Relaxed point defects in LiGaO2 (R-3m)

Each is one defect in a periodic cell, named by the atoms that it adds and removes. Nearby atoms may have rearranged, and its site needn't be the most stable one. Unless it was free, the lattice is the bulk crystal's, which may come from another functional.

One O vacancy (Ga24Li24O47), relaxed in r2SCAN:
95
Lattice="2.9078 -8.394 -4.8026 5.8155 -6.7152 4.8026 4.3616 -20.9849 9.6052" pbc="T T T"
Ga 5.805 -11.733 -2.398
Ga 4.286 -9.185 -2.371
Ga 2.91 -6.8 -2.372
Ga 1.465 -4.214 -2.398
O 5.811 -13.424 -1.325
O 4.34 -10.902 -1.311
Li 5.832 -15.124 0.012
Li 4.374 -12.618 0.004
Li 7.277 -12.596 0.012
Li 2.911 -10.228 0.046
Li 5.806 -10.071 0.003
Li 2.908 -5.041 0.002
O 7.268 -19.307 1.328
O 8.724 -16.82 1.273
O 4.356 -14.272 1.33
O 7.239 -14.251 1.273
O 5.812 -11.749 1.328
O 4.361 -9.233 1.312
O 2.907 -6.715 1.312
O 1.454 -4.2 1.328
O 5.842 -16.77 1.351
Ga 7.268 -20.982 2.411
Ga 8.724 -18.465 2.391
Ga 5.828 -18.447 2.407
Ga 4.379 -15.952 2.409
Ga 7.348 -15.901 2.432
Ga 5.814 -13.43 2.393
Ga 4.365 -10.912 2.409
Ga 2.907 -8.393 2.381
Ga 5.821 -8.401 2.407
Ga 1.455 -5.872 2.411
Ga 4.358 -5.868 2.407
O 7.262 -22.662 3.489
O 10.178 -22.665 3.477
O 5.821 -20.135 3.485
O 8.724 -20.146 3.484
O 4.367 -17.627 3.49
O 7.294 -17.616 3.492
O 5.833 -15.093 3.493
O 4.359 -12.59 3.484
O 7.265 -12.613 3.492
O 2.907 -10.068 3.475
O 5.819 -10.079 3.477
O 4.361 -7.555 3.467
Li 8.709 -26.868 4.818
Li 7.263 -24.345 4.812
Li 10.179 -24.342 4.81
Li 5.843 -21.825 4.81
Li 8.73 -21.83 4.813
Li 7.267 -19.329 4.807
Li 5.832 -16.774 4.805
Li 4.328 -14.265 4.812
Li 2.904 -11.746 4.808
Li 5.797 -11.725 4.806
Li 4.358 -9.21 4.813
Li 7.133 -14.188 4.85
O 8.756 -28.517 6.078
O 10.185 -26.009 6.133
O 5.821 -23.509 6.131
O 8.729 -23.508 6.134
O 7.272 -20.987 6.131
O 5.816 -18.463 6.13
O 8.723 -18.47 6.131
O 4.354 -15.944 6.135
O 7.267 -15.947 6.118
O 2.912 -13.428 6.135
O 5.811 -13.428 6.135
O 7.272 -26.048 6.153
Ga 11.61 -30.215 7.213
Ga 10.182 -27.691 7.196
Ga 8.721 -25.194 7.21
Ga 7.276 -22.67 7.21
Ga 5.818 -20.144 7.209
Ga 8.723 -20.149 7.213
Ga 4.355 -17.623 7.207
Ga 7.265 -17.626 7.213
Ga 5.807 -15.11 7.216
O 11.624 -31.893 8.291
O 10.16 -29.358 8.296
O 8.731 -26.88 8.295
O 7.273 -24.349 8.291
O 5.819 -21.826 8.28
O 8.73 -21.828 8.29
O 4.36 -19.304 8.28
O 7.271 -19.304 8.282
O 5.813 -16.786 8.287
Li 10.202 -25.992 9.607
Li 5.817 -23.49 9.617
Li 8.726 -23.504 9.61
Li 7.25 -20.99 9.62
Li 8.861 -28.458 9.651
O 10.183 -27.697 10.933
O 8.719 -25.175 10.933
O 7.244 -22.646 10.957
Li 10.177 -27.698 14.395
